Relaxed crystal structures

C4H4I2 (P-1), relaxed in r2SCAN+D4:
{"group": "P-1", "cell": {"a": 4.436, "b": 5.877, "c": 12.978, "alpha": 89.9, "beta": 93.18, "gamma": 97.7}, "sites": [["C", "2i", 0.019, 0.433, 0.4548], ["C", "2i", 0.0596, 0.1083, 0.9777], ["C", "2i", 0.2018, 0.2697, 0.4581], ["C", "2i", 0.2545, 0.1195, 0.9024], ["H", "2i", 0.0148, 0.7375, 0.9922], ["H", "2i", 0.1063, 0.5305, 0.6162], ["H", "2i", 0.3329, 0.969, 0.8707], ["H", "2i", 0.3316, 0.2277, 0.527], ["I", "2i", 0.2591, 0.0635, 0.3324], ["I", "2i", 0.4363, 0.424, 0.8339]]}

(C4H8O2)(I2) (C2/m), relaxed in r2SCAN+D4:
{"group": "C2/m", "cell": {"a": 10.034, "b": 9.213, "c": 4.393, "beta": 90.49}, "sites": [["C", "8j", 0.0742, 0.1274, 0.0303], ["O", "4i", 0.1108, 0, 0.1978], ["H", "8j", 0.103, 0.2206, 0.1692], ["H", "8j", 0.1289, 0.13, 0.8155], ["I", "4i", 0.3716, 0, 0.3922]]}

(C4H8O2)(C2I2) (C2/m), relaxed in r2SCAN+D4:
{"group": "C2/m", "cell": {"a": 12.837, "b": 8.643, "c": 4.24, "beta": 90.8}, "sites": [["C", "8j", 0.0587, 0.1358, 0.0115], ["C", "4i", 0.454, 0, 0.463], ["O", "4i", 0.0942, 0, 0.1734], ["H", "8j", 0.0864, 0.2352, 0.1469], ["H", "8j", 0.0923, 0.1388, 0.7752], ["I", "4i", 0.303, 0, 0.3417]]}

(C4H8S2)(C2I2) (C2/m), relaxed in r2SCAN+D4:
{"group": "C2/m", "cell": {"a": 14.966, "b": 8.411, "c": 4.496, "beta": 76.09}, "sites": [["C", "8j", 0.0508, 0.1642, 0.9204], ["C", "4i", 0.4581, 0, 0.534], ["S", "4i", 0.1122, 0, 0.041], ["H", "8j", 0.0834, 0.2716, -0.0197], ["H", "8j", 0.0612, 0.1601, 0.6719], ["I", "4i", 0.3195, 0, 0.6855]]}

(C4H8Se2)(C2I2) (C2/m), relaxed in r2SCAN+D4:
{"group": "C2/m", "cell": {"a": 15.214, "b": 8.464, "c": 4.573, "beta": 77.31}, "sites": [["C", "8j", 0.0491, 0.1735, 0.9213], ["C", "4i", 0.459, 0, 0.5315], ["Se", "4i", 0.1169, 0, 0.0524], ["H", "8j", 0.0821, 0.2804, 0.9761], ["H", "8j", 0.0584, 0.1655, 0.6787], ["I", "4i", 0.3232, 0, 0.6757]]}

(C4H8O2)(C2I4) (P-1), relaxed in r2SCAN+D4:
{"group": "P-1", "cell": {"a": 12.932, "b": 6.878, "c": 4.367, "alpha": 89.42, "beta": 91.78, "gamma": 121.38}, "sites": [["O", "2i", 0.0699, -0.0503, 0.2046], ["C", "2i", 0.1177, 0.1706, 1.0754], ["C", "2i", -0.0181, 0.7814, -0.0028], ["C", "2i", 0.4817, 0.0644, 0.4302], ["H", "2i", 0.1832, 0.2932, 0.2423], ["H", "2i", -0.055, 0.6169, 0.1099], ["H", "2i", 0.1644, 0.1801, 0.8645], ["H", "2i", 0.0258, 0.7818, 0.7858], ["I", "2i", 0.2998, -0.0304, 0.3564], ["I", "2i", 0.6032, 0.3886, 0.2605]]}

(C2H3N)2(I2) (C2/m), relaxed in r2SCAN+D4:
{"group": "C2/m", "cell": {"a": 15.23, "b": 5.974, "c": 5.242, "beta": 70.36}, "sites": [["I", "4i", 0.0778, 0, 0.0715], ["N", "4i", 0.2374, 0, 0.2498], ["C", "4i", 0.2908, 0, 0.3618], ["C", "4i", 0.3579, 0, 0.5011], ["H", "4i", 0.3217, 0, 0.7195], ["H", "8j", 0.4013, 0.1494, 0.4457]]}

(C4H4N2)(I2) (C2/m), relaxed in r2SCAN+D4:
{"group": "C2/m", "cell": {"a": 8.227, "b": 6.623, "c": 8.517, "beta": 117.69}, "sites": [["C", "4i", 0.0265, 0, 0.0995], ["C", "4i", 0.8653, 0, 0.1264], ["N", "4i", 0.7363, 0, 0.147], ["I", "4i", 0.5686, 0, 0.3835], ["H", "8j", 0.1083, 0.1334, 0.1645]]}

(C6H8N2)(I2) (C2/m), relaxed in r2SCAN+D4:
{"group": "C2/m", "cell": {"a": 7.777, "b": 6.787, "c": 11.148, "beta": 121.36}, "sites": [["C", "4i", 0.9062, 0, 0.005], ["C", "4i", 0.9631, 0, 0.1591], ["C", "4i", 0.7886, 0, 0.1734], ["N", "4i", 0.6466, 0, 0.1816], ["I", "4i", 0.548, 0, 0.3996], ["H", "8j", 0.0537, 0.1297, 0.214], ["H", "8j", 0.8139, 0.1289, 0.9514]]}

(C4H4N2)(I2) (P-1), relaxed in r2SCAN+D4:
{"group": "P-1", "cell": {"a": 5.133, "b": 5.737, "c": 7.422, "alpha": 104.21, "beta": 93.45, "gamma": 104.41}, "sites": [["C", "2i", 0.0699, 0.1209, 0.0772], ["C", "2i", 0.1111, 0.7217, 0.8788], ["H", "2i", 0.1344, 0.0779, 0.2054], ["H", "2i", 0.2501, 0.228, 0.0331], ["N", "2i", 0.2555, 0.5961, 0.8465], ["I", "2i", 0.4339, 0.1946, 0.613]]}

(C4H4N2)(I2) (P-1), relaxed in r2SCAN+rVV10:
{"group": "P-1", "cell": {"a": 5.054, "b": 5.699, "c": 7.322, "alpha": 103.14, "beta": 93.76, "gamma": 104.17}, "sites": [["C", "2i", 0.0721, 0.1195, 0.0776], ["C", "2i", 0.1099, 0.721, 0.8771], ["H", "2i", 0.1383, 0.0728, 0.2069], ["H", "2i", 0.2548, 0.227, 0.0319], ["N", "2i", 0.255, 0.5934, 0.844], ["I", "2i", 0.4345, 0.1953, 0.613]]}

(C4H4N2)(I2) (C2/m), relaxed in r2SCAN+D4:
{"group": "C2/m", "cell": {"a": 9.39, "b": 8.974, "c": 4.564, "beta": 82.7}, "sites": [["N", "4i", 0.108, 0, 0.1784], ["C", "8j", 0.0546, 0.1271, 0.0895], ["H", "8j", 0.0991, 0.2303, 0.1615], ["I", "4i", 0.3642, 0, 0.409]]}

(C4H4N2)(I2) (Cm), relaxed in r2SCAN+D4:
{"group": "Cm", "cell": {"a": 6.24, "b": 6.52, "c": 11.805, "beta": 54.54}, "sites": [["N", "2a", 0, 0, 0.115], ["N", "2a", 0.7671, 0, 0.0139], ["I", "2a", -0.0088, 0, 0.3255], ["I", "2a", 0.0018, 0, 0.5588], ["C", "2a", 0.7777, 0, 0.123], ["C", "2a", 0.9974, 0, 0.8886], ["C", "2a", 0.2375, 0, 0.8704], ["C", "2a", 0.2299, 0, 0.99], ["H", "2a", 0.5943, 0, 0.2261], ["H", "2a", 0.9883, 0, 0.7995], ["H", "2a", 0.4222, 0, 0.7681], ["H", "2a", 0.4057, 0, -0.0114]]}
